Relaxed structures: Pnnm NiSb2(101) on Pm-3m ZrRu(100)

1 cell of NiSb2(101) on 4 of ZrRu(100), with [10-1] along [010]; the film is strained by +3.4% and +1.0% in the plane and −1.4% along its normal. The learned potential PET-MAD placed the film on the substrate, for up to three pairs of terminations. DFT then relaxed up to 6 Å on each side of the interface, with the rest of the substrate held and the rest of the film rigid, and the same atoms of each slab alone.

The interface (8 Ni, 16 Ru, 16 Sb and 16 Zr atoms), relaxed in r2SCAN+rVV10:
56
Lattice="6.5082 0 0 0 6.5082 0 0 0 35.84" pbc="T T F"
Zr 0 0.003 6.609
Zr 3.254 0.003 6.609
Zr 0 3.257 6.609
Zr 3.254 3.257 6.609
Ru 1.626 1.625 8.162
Ru 4.88 1.625 8.162
Ru 1.626 4.879 8.162
Ru 4.88 4.879 8.162
Zr 0.004 0.003 9.854
Zr 3.259 0.003 9.854
Zr 0.004 3.257 9.854
Zr 3.259 3.257 9.854
Ru 1.627 1.627 11.475
Ru 4.881 1.627 11.475
Ru 1.627 4.881 11.475
Ru 4.881 4.881 11.475
Zr 0.004 3.256 13.101
Zr 3.257 3.253 13.104
Zr 0.004 6.507 13.115
Zr 3.257 6.506 13.118
Ru 1.638 1.619 14.699
Ru 4.891 1.624 14.705
Ru 1.638 4.881 14.702
Ru 4.89 4.888 14.697
Zr 0.019 3.261 16.348
Zr 0.014 0.036 16.399
Zr 3.287 3.236 16.354
Zr 3.276 6.481 16.406
Ru 1.679 1.618 17.85
Ru 4.963 4.896 17.832
Ru 4.824 1.661 17.941
Ru 1.584 4.831 17.875
Sb 0.048 2.994 19.458
Sb 3.309 3.619 19.463
Sb 0.948 6.139 20.024
Sb 4.221 0.535 20.264
Ni 2.077 1.731 20.507
Ni 5.359 4.902 20.51
Sb 1.197 2.616 22.593
Sb 4.456 3.94 22.571
Ni 3.487 1.619 22.906
Ni 0.207 4.909 22.982
Sb 5.777 0.734 23.586
Sb 2.512 5.801 23.571
Sb 3.248 2.583 25.364
Sb 6.503 3.943 25.366
Ni 5.541 1.665 26.084
Ni 2.287 4.863 26.081
Sb 1.382 0.696 26.49
Sb 4.637 5.83 26.492
Sb 4.564 2.559 28.389
Sb 1.308 3.966 28.386
Ni 0.34 1.589 28.526
Ni 3.593 4.937 28.524
Sb 2.579 0.667 29.35
Sb 5.832 5.858 29.352

The strained slab of Pnnm NiSb2(101) alone (8 Ni and 16 Sb atoms), relaxed in r2SCAN+rVV10:
24
Lattice="6.5082 0 0 0 6.5082 0 0 0 23.04" pbc="T T F"
Sb 6.28 2.626 6.589
Sb 3.026 3.945 6.589
Ni 2.009 1.707 7.399
Ni 5.263 4.864 7.399
Sb 4.308 0.75 7.564
Sb 1.054 5.821 7.564
Sb 1.111 2.605 9.484
Sb 4.366 3.966 9.483
Ni 3.437 1.635 9.963
Ni 0.183 4.937 9.965
Sb 5.729 0.743 10.63
Sb 2.475 5.828 10.628
Sb 3.245 2.606 12.382
Sb 6.5 3.966 12.384
Ni 5.538 1.687 13.103
Ni 2.284 4.886 13.1
Sb 1.379 0.719 13.508
Sb 4.634 5.853 13.51
Sb 4.561 2.582 15.407
Sb 1.305 3.989 15.405
Ni 0.337 1.612 15.544
Ni 3.59 4.959 15.543
Sb 2.576 0.69 16.369
Sb 5.829 5.881 16.371

The interface (8 Ni, 16 Ru, 16 Sb and 16 Zr atoms), relaxed in r2SCAN+rVV10:
56
Lattice="6.5082 0 0 0 6.5082 0 0 0 38.4" pbc="T T F"
Ru 1.625 1.621 7.687
Ru 4.88 1.621 7.687
Ru 1.625 4.875 7.687
Ru 4.88 4.875 7.687
Zr 3.253 3.247 8.94
Zr 6.507 3.247 8.94
Zr 3.253 6.502 8.94
Zr 6.507 6.502 8.94
Ru 1.626 1.624 10.673
Ru 4.88 1.624 10.673
Ru 1.626 4.878 10.673
Ru 4.88 4.878 10.673
Zr 0 0 12.231
Zr 3.254 0 12.231
Zr 0 3.254 12.231
Zr 3.254 3.254 12.231
Ru 1.629 1.624 13.888
Ru 4.887 1.626 13.881
Ru 1.629 4.877 13.884
Ru 4.885 4.877 13.887
Zr 3.271 0.001 15.469
Zr 0 3.247 15.498
Zr 3.255 3.26 15.504
Zr 0.018 6.502 15.504
Ru 1.632 1.63 17.142
Ru 4.894 1.631 17.114
Ru 1.64 4.865 17.129
Ru 4.901 4.867 17.131
Zr 3.337 0.043 18.653
Zr 6.462 3.127 18.767
Zr 3.141 3.291 18.829
Zr 0.107 6.49 18.824
Sb 4.965 4.87 20.707
Sb 1.854 6.229 21.126
Ni 4.116 0.686 21.34
Ni 0.807 3.992 21.281
Sb 6.39 1.689 21.686
Sb 3.053 2.925 21.938
Sb 0.782 4.819 23.77
Sb 4.072 6.181 23.754
Ni 6.349 0.638 24.357
Ni 3.092 3.855 24.366
Sb 2.17 1.501 24.994
Sb 5.415 2.958 24.989
Sb 3.067 4.816 26.754
Sb 6.322 6.176 26.756
Ni 2.106 0.589 27.472
Ni 5.36 3.898 27.475
Sb 4.456 1.555 27.882
Sb 1.201 2.929 27.881
Sb 4.383 4.792 29.779
Sb 1.127 6.199 29.777
Ni 3.412 0.662 29.915
Ni 0.159 3.822 29.916
Sb 5.652 1.583 30.743
Sb 2.398 2.901 30.741
